Relaxed structures from a DFT study of Zn substituting for Al at the Σ3 (112)[1-10] symmetric tilt grain boundary in CsCl-type RuAl

They can include metastable forms and reference structures, such as a clean host or a free molecule. Learned potentials proposed many of the starting structures, and made any amorphous part.

A slab (Al87Ru88Zn, net moment 10.9 μB), relaxed in r2SCAN with the first 24 atoms held:
176
Lattice="8.4373 5.1668 0 -8.4373 5.1668 0 0 0 38.54" pbc="T T F"
Al -1.054 2.571 17.3
Al 3.165 2.571 17.3
Al -1.054 7.738 17.3
Al 3.165 7.738 17.3
Ru -5.272 5.135 17.399
Ru -1.054 5.135 17.399
Ru 3.165 5.136 17.399
Ru 7.383 5.135 17.399
Al 1.055 0.956 18.665
Ru -3.163 3.521 18.657
Ru 1.055 3.522 18.657
Ru 5.274 3.521 18.657
Al -3.163 6.123 18.665
Al 1.055 6.123 18.665
Al 5.274 6.123 18.665
Ru 1.055 8.688 18.657
Ru -5.272 5.139 19.915
Ru -1.054 5.139 19.915
Ru 3.165 5.139 19.915
Ru 7.383 5.139 19.915
Al -1.054 2.576 20.02
Al 3.165 2.576 20.02
Al -1.054 7.743 20.02
Al 3.165 7.743 20.02
Al -3.165 2.477 6.499
Al 1.054 2.477 6.499
Ru -7.38 5.082 6.529
Ru -3.161 5.082 6.529
Ru 1.057 5.082 6.529
Ru 5.276 5.082 6.529
Al -3.165 7.644 6.499
Al 1.054 7.644 6.499
Ru -5.274 3.548 7.521
Ru -1.055 3.548 7.521
Ru 3.163 3.548 7.521
Ru -1.055 8.715 7.521
Al -1.052 0.948 7.648
Al -5.271 6.115 7.648
Al -1.052 6.115 7.648
Al 3.166 6.115 7.648
Ru 1.056 1.722 8.864
Al -3.163 4.294 8.901
Al 1.055 4.295 8.901
Al 5.274 4.294 8.901
Ru -3.162 6.888 8.864
Ru 1.056 6.889 8.864
Ru 5.275 6.888 8.864
Al 1.055 9.461 8.901
Al -1.053 2.615 10.022
Al 3.166 2.615 10.022
Al -1.053 7.782 10.022
Al 3.166 7.782 10.022
Ru -5.272 5.185 10.065
Ru -1.054 5.185 10.065
Ru 3.165 5.185 10.065
Ru 7.383 5.185 10.065
Al 1.056 0.852 11.297
Ru -3.163 3.432 11.286
Ru 1.055 3.433 11.286
Ru 5.274 3.432 11.286
Al -3.163 6.019 11.297
Al 1.056 6.019 11.297
Al 5.275 6.019 11.297
Ru 1.055 8.599 11.286
Ru -1.053 1.729 12.478
Al -5.273 4.315 12.492
Al -1.054 4.315 12.492
Al 3.164 4.315 12.492
Ru -5.272 6.896 12.478
Ru -1.054 6.896 12.478
Ru 3.165 6.896 12.478
Al -1.054 9.482 12.492
Al -3.163 2.566 13.734
Al 1.056 2.566 13.734
Ru -7.383 5.157 13.729
Ru -3.164 5.157 13.729
Ru 1.055 5.157 13.729
Ru 5.273 5.157 13.729
Al -3.163 7.733 13.734
Al 1.056 7.733 13.734
Al -1.056 0.875 14.909
Ru -5.273 3.45 14.921
Ru 3.164 3.45 14.921
Ru -1.054 3.45 14.921
Al -5.275 6.041 14.909
Al -1.056 6.041 14.909
Al 3.162 6.041 14.908
Ru -1.054 8.617 14.921
Al -3.164 4.267 16.141
Al 1.054 4.267 16.141
Al 5.273 4.267 16.141
Al 1.055 9.434 16.141
Ru 1.054 1.68 16.205
Ru -3.165 6.847 16.205
Ru 1.054 6.847 16.205
Ru 5.272 6.847 16.205
Ru 1.054 1.69 21.119
Ru -3.165 6.857 21.119
Ru 1.054 6.857 21.119
Ru 5.272 6.857 21.119
Al -3.164 4.278 21.179
Al 1.055 4.277 21.177
Al 5.273 4.277 21.178
Al 1.054 9.444 21.177
Al -1.057 0.876 22.4
Ru -5.273 3.457 22.393
Ru -1.054 3.457 22.393
Ru 3.164 3.457 22.396
Al -5.275 6.043 22.4
Al -1.056 6.043 22.4
Al 3.163 6.043 22.4
Ru -1.054 8.624 22.396
Al -3.163 2.585 23.591
Al 1.054 2.584 23.592
Ru -7.383 5.173 23.594
Ru -3.164 5.175 23.599
Ru 1.055 5.173 23.594
Ru 5.273 5.172 23.598
Al -3.163 7.752 23.594
Al 1.056 7.751 23.592
Ru -1.056 1.733 24.823
Al -5.273 4.315 24.817
Al -1.054 4.315 24.817
Al 3.164 4.317 24.825
Ru -5.272 6.9 24.824
Ru -1.054 6.901 24.824
Ru 3.167 6.899 24.824
Al -1.054 9.484 24.824
Al 1.052 0.863 26.032
Ru -3.163 3.447 26.047
Ru 1.054 3.445 26.049
Al -3.162 6.038 26.049
Al 1.061 6.029 26.032
Al 5.275 6.031 26.038
Ru 1.057 8.612 26.049
Ru 5.275 3.447 26.052
Al -1.057 2.586 27.248
Al 3.167 2.589 27.25
Ru -5.274 5.165 27.24
Ru -1.051 5.164 27.24
Al -1.055 7.755 27.25
Al 3.169 7.753 27.249
Ru 3.167 5.163 27.258
Ru 7.383 5.163 27.257
Ru 1.053 1.749 28.464
Al 1.058 4.342 28.509
Al 5.276 4.346 28.526
Al -3.162 4.353 28.5
Ru -3.163 6.93 28.491
Ru 1.059 6.916 28.464
Ru 5.275 6.915 28.477
Al 1.056 9.509 28.51
Al -1.044 0.85 29.629
Al -5.278 6.009 29.602
Al -1.048 6.008 29.602
Al 3.156 6.018 29.63
Ru 3.16 3.433 29.69
Ru -5.266 3.455 29.674
Ru -1.059 3.454 29.674
Ru -1.046 8.599 29.691
Al -3.163 2.724 30.881
Al 1.023 2.678 30.878
Al 1.092 7.844 30.879
Ru -7.371 5.279 31.024
Ru -3.164 5.314 31.02
Ru 1.043 5.278 31.024
Ru 5.274 5.34 31.047
Zn -3.163 7.915 31.005
Ru -1.081 1.629 31.999
Ru -5.297 6.782 31.965
Ru -1.028 6.782 31.965
Ru 3.194 6.796 32.002
Al -5.257 4.193 32.053
Al -1.072 4.193 32.053
Al 3.144 4.195 32.052
Al -1.036 9.361 32.053

A slab (Al87Ru88Zn, net moment 10.5 μB), relaxed in r2SCAN with the first 24 atoms held:
176
Lattice="8.4373 5.1668 0 -8.4373 5.1668 0 0 0 38.54" pbc="T T F"
Al -1.054 2.571 17.3
Al 3.165 2.571 17.3
Al -1.054 7.738 17.3
Al 3.165 7.738 17.3
Ru -5.272 5.135 17.399
Ru -1.054 5.135 17.399
Ru 3.165 5.136 17.399
Ru 7.383 5.135 17.399
Al 1.055 0.956 18.665
Ru -3.163 3.521 18.657
Ru 1.055 3.522 18.657
Ru 5.274 3.521 18.657
Al -3.163 6.123 18.665
Al 1.055 6.123 18.665
Al 5.274 6.123 18.665
Ru 1.055 8.688 18.657
Ru -5.272 5.139 19.915
Ru -1.054 5.139 19.915
Ru 3.165 5.139 19.915
Ru 7.383 5.139 19.915
Al -1.054 2.576 20.02
Al 3.165 2.576 20.02
Al -1.054 7.743 20.02
Al 3.165 7.743 20.02
Al -3.165 2.479 6.499
Al 1.054 2.479 6.499
Ru -7.38 5.084 6.529
Ru -3.161 5.084 6.529
Ru 1.057 5.084 6.529
Ru 5.276 5.084 6.529
Al -3.165 7.646 6.499
Al 1.054 7.646 6.499
Ru -5.274 3.55 7.521
Ru -1.055 3.55 7.521
Ru 3.164 3.55 7.521
Ru -1.055 8.717 7.521
Al -1.052 0.95 7.648
Al -5.271 6.117 7.648
Al -1.052 6.117 7.648
Al 3.166 6.117 7.648
Ru 1.056 1.724 8.864
Al -3.163 4.296 8.901
Al 1.055 4.296 8.901
Al 5.274 4.296 8.901
Ru -3.162 6.89 8.864
Ru 1.056 6.891 8.864
Ru 5.275 6.89 8.864
Al 1.055 9.463 8.901
Al -1.053 2.617 10.022
Al 3.166 2.617 10.022
Al -1.053 7.784 10.022
Al 3.166 7.784 10.022
Ru -5.272 5.187 10.065
Ru -1.054 5.187 10.065
Ru 3.165 5.187 10.065
Ru 7.383 5.187 10.065
Al 1.056 0.854 11.297
Ru -3.163 3.434 11.286
Ru 1.055 3.434 11.286
Ru 5.274 3.434 11.286
Al -3.163 6.02 11.297
Al 1.056 6.02 11.297
Al 5.275 6.02 11.297
Ru 1.055 8.601 11.286
Ru -1.053 1.731 12.478
Al -5.273 4.316 12.492
Al -1.054 4.316 12.492
Al 3.164 4.316 12.492
Ru -5.272 6.897 12.478
Ru -1.053 6.897 12.478
Ru 3.165 6.897 12.478
Al -1.054 9.483 12.492
Al -3.163 2.567 13.734
Al 1.056 2.567 13.734
Ru -7.383 5.158 13.729
Ru -3.164 5.158 13.729
Ru 1.054 5.158 13.729
Ru 5.273 5.158 13.728
Al -3.163 7.734 13.734
Al 1.056 7.734 13.734
Al -1.056 0.875 14.909
Ru -5.273 3.451 14.921
Ru -1.054 3.451 14.921
Ru 3.164 3.451 14.921
Al -5.275 6.042 14.909
Al -1.056 6.042 14.909
Al 3.163 6.042 14.908
Ru -1.054 8.617 14.921
Al -3.164 4.267 16.141
Al 1.054 4.267 16.141
Al 5.273 4.267 16.141
Al 1.055 9.434 16.141
Ru 1.054 1.681 16.205
Ru -3.165 6.848 16.205
Ru 1.054 6.848 16.205
Ru 5.272 6.847 16.205
Ru 1.053 1.69 21.118
Ru -3.165 6.857 21.12
Ru 1.054 6.857 21.119
Ru 5.273 6.856 21.119
Al -3.164 4.277 21.177
Al 1.054 4.277 21.177
Al 5.273 4.277 21.178
Al 1.054 9.444 21.178
Al -1.056 0.876 22.401
Ru -5.273 3.458 22.395
Ru -1.054 3.456 22.393
Ru 3.164 3.458 22.396
Al -5.275 6.044 22.4
Al -1.056 6.043 22.399
Al 3.163 6.044 22.4
Ru -1.055 8.623 22.397
Al -3.162 2.584 23.591
Al 1.053 2.584 23.591
Ru -7.383 5.172 23.596
Ru -3.165 5.174 23.595
Ru 1.055 5.174 23.595
Ru 5.273 5.172 23.596
Al -3.164 7.752 23.593
Al 1.056 7.752 23.593
Ru -1.054 1.733 24.824
Al -5.273 4.319 24.823
Al -1.054 4.315 24.817
Al 3.164 4.32 24.823
Ru -5.276 6.904 24.823
Ru -1.054 6.9 24.822
Ru 3.168 6.904 24.824
Al -1.054 9.484 24.827
Al 1.054 0.864 26.034
Ru -3.162 3.447 26.046
Ru 1.055 3.446 26.047
Ru 5.271 3.448 26.05
Al -3.167 6.033 26.032
Al 1.06 6.032 26.032
Al 5.277 6.031 26.034
Ru 1.058 8.614 26.05
Al -1.053 2.588 27.248
Ru -1.053 5.166 27.239
Al -1.054 7.76 27.25
Al 3.164 2.589 27.252
Ru -5.275 5.169 27.252
Ru 3.168 5.168 27.252
Ru 7.384 5.165 27.263
Al 3.167 7.757 27.252
Ru 1.051 1.745 28.469
Al -3.159 4.346 28.509
Al 1.053 4.346 28.508
Al 5.278 4.342 28.514
Ru -3.166 6.921 28.468
Ru 1.058 6.921 28.467
Ru 5.279 6.911 28.469
Al 1.054 9.509 28.514
Al -1.054 0.847 29.649
Al -5.275 6.036 29.624
Zn -1.054 5.992 29.627
Al 3.165 6.035 29.624
Ru -1.053 3.441 29.676
Ru -5.262 3.463 29.676
Ru 3.156 3.463 29.676
Ru -1.053 8.593 29.708
Al -3.157 2.685 30.891
Al 1.052 2.683 30.891
Al -3.188 7.867 30.887
Al 1.082 7.864 30.889
Ru -7.37 5.286 31.018
Ru -3.177 5.303 31.036
Ru 1.066 5.301 31.036
Ru 5.258 5.288 31.018
Ru -1.054 1.661 32.014
Al -1.056 4.218 32.044
Ru -5.266 6.785 32.002
Ru -1.054 6.835 31.992
Ru 3.163 6.786 32.002
Al -5.274 4.182 32.056
Al 3.162 4.182 32.055
Al -1.056 9.414 32.053
